Relaxed structures: ZnO/Cd0.1875Zn0.8125O on Cd0.25Zn0.75O(10−10)

Each layer is strained to the substrate's lattice, and an alloy is one quasirandom cell.

Bulk Cd0.1875Zn0.8125O, strained in its (10-10) plane (Cd0.1875Zn0.8125O), relaxed in r2SCAN+rVV10:
{"group": "Cm", "cell": {"a": 11.295, "b": 6.64, "c": 10.738, "beta": 90.0}, "sites": [["Cd", "2a", 0.1587, 0, 0.6212], ["Cd", "2a", 0.3345, 0.5, 0.8662], ["Cd", "2a", 0.3362, 0, 0.8748], ["O", "2a", 0.1551, 0, 0.9433], ["O", "2a", 0.1573, 0.5, 0.9456], ["O", "2a", 0.1643, 0.5, 0.4372], ["O", "2a", 0.1658, 0, 0.4179], ["O", "2a", 0.3329, 0.5, 0.193], ["O", "2a", 0.3337, 0, 0.1867], ["O", "2a", 0.3345, 0.5, 0.6617], ["O", "2a", 0.3442, 0, 0.6714], ["O", "4b", 0.0764, 0.2692, 0.6971], ["O", "4b", 0.0862, 0.2514, 0.1877], ["O", "4b", 0.4179, 0.2493, 0.4304], ["O", "4b", 0.4258, 0.2543, 0.955], ["Zn", "2a", 0.1616, 0.5, 0.6229], ["Zn", "2a", 0.1651, 0, 0.1293], ["Zn", "2a", 0.167, 0.5, 0.129], ["Zn", "2a", 0.3329, 0.5, 0.3782], ["Zn", "2a", 0.3355, 0, 0.3715], ["Zn", "4b", 0.0832, 0.2523, 0.8833], ["Zn", "4b", 0.085, 0.2536, 0.3705], ["Zn", "4b", 0.4169, 0.252, 0.136], ["Zn", "4b", 0.419, 0.2484, 0.6151]]}

A superlattice of the two layers (6 Cd, 64 O and 58 Zn atoms), relaxed in r2SCAN:
128
Lattice="10.738 0 0 0 6.64 0 0 0 22.1013" pbc="T T T"
Zn 4.008 1.694 0.925
O 6.008 1.664 0.86
Zn 9.38 1.663 0.885
Zn 4.008 4.948 0.925
O 6.008 4.976 0.86
Zn 9.38 4.978 0.885
O 0.63 1.665 0.996
O 0.63 4.975 0.996
O 3.341 0.001 1.734
Zn 6.691 0 1.727
O 8.683 0.001 1.73
Zn 6.695 3.32 1.744
O 8.684 3.321 1.74
Zn 1.339 0 1.788
Zn 1.334 3.32 1.814
O 3.326 3.321 1.809
O 0.643 0 3.642
Zn 4.023 0 3.609
O 6.019 0 3.601
Zn 9.385 0 3.593
O 6.026 3.32 3.614
Zn 9.378 3.321 3.606
O 0.632 3.32 3.66
Zn 4.035 3.32 3.65
Zn 1.336 1.659 4.47
O 3.335 1.653 4.468
Zn 6.71 1.656 4.47
O 8.7 1.657 4.456
Zn 1.336 4.981 4.47
O 3.335 4.988 4.468
Zn 6.71 4.984 4.47
O 8.699 4.984 4.456
O 0.637 1.661 6.317
Zn 4.03 1.66 6.33
O 6.022 1.66 6.336
Zn 9.38 1.661 6.327
O 0.637 4.978 6.317
Zn 4.03 4.98 6.33
O 6.022 4.98 6.336
Zn 9.38 4.98 6.327
Zn 1.336 0 7.129
Zn 1.337 3.32 7.135
O 3.333 0 7.161
Zn 6.707 0 7.192
O 8.696 0 7.177
O 3.336 3.32 7.173
Zn 6.704 3.32 7.196
O 8.695 3.321 7.179
O 0.647 0 8.972
Zn 4.013 0 9.017
Zn 9.398 0 9.046
O 0.655 3.32 8.985
Zn 4.001 3.32 9.046
Zn 9.401 3.32 9.048
O 6.005 0 9.058
O 5.998 3.32 9.062
Zn 1.325 1.654 9.819
Zn 1.325 4.986 9.819
O 3.335 1.645 9.897
Zn 6.709 1.66 9.899
O 8.687 1.661 9.882
O 3.335 4.995 9.897
Zn 6.709 4.98 9.899
O 8.687 4.98 9.882
O 0.511 1.628 11.586
O 0.511 5.012 11.586
Zn 4.158 1.642 11.704
Zn 4.158 4.999 11.704
Zn 9.304 1.646 11.774
O 6.138 1.663 11.808
O 6.138 4.977 11.808
Zn 9.304 4.995 11.774
O 3.52 3.32 12.487
Cd 1.333 3.32 12.64
Cd 1.432 0 12.67
O 3.626 0 12.692
Zn 6.706 0 12.74
O 8.702 0 12.721
Zn 6.787 3.32 12.698
O 8.779 3.321 12.715
Zn 4.064 0 14.63
Zn 9.378 0 14.594
Cd 4.067 3.32 14.59
O 6.257 3.319 14.602
Zn 9.381 3.32 14.621
O 6.06 6.639 14.631
O 0.611 -0.001 14.687
O 0.644 3.319 14.707
Zn 1.283 1.643 15.537
Zn 6.772 1.641 15.508
O 8.74 1.652 15.496
Zn 1.283 4.996 15.537
Zn 6.772 4.997 15.508
O 8.74 4.989 15.496
O 3.279 1.546 15.577
O 3.279 5.094 15.577
O 0.524 1.682 17.324
O 0.524 4.957 17.323
Zn 4.138 1.648 17.359
O 6.125 1.655 17.387
Zn 9.314 1.671 17.397
Zn 4.138 4.992 17.359
O 6.125 4.984 17.388
Zn 9.314 4.97 17.397
O 3.536 0 18.218
Zn 6.766 0 18.296
O 8.758 0 18.328
O 3.633 3.32 18.307
Zn 6.696 3.319 18.327
O 8.69 3.32 18.332
Cd 1.442 3.319 18.391
Cd 1.356 6.639 18.382
O 6.28 -0.001 20.21
Zn 9.356 0 20.226
Zn 4.079 3.32 20.247
O 6.07 3.319 20.221
Zn 9.355 3.32 20.202
Cd 4.099 0 20.319
O 0.613 0 20.444
O 0.58 3.32 20.4
Zn 6.766 1.685 21.121
O 8.74 1.67 21.113
Zn 6.766 4.954 21.121
O 8.74 4.971 21.113
Zn 1.279 1.683 21.236
O 3.259 1.802 21.194
O 3.259 4.839 21.194
Zn 1.279 4.956 21.236
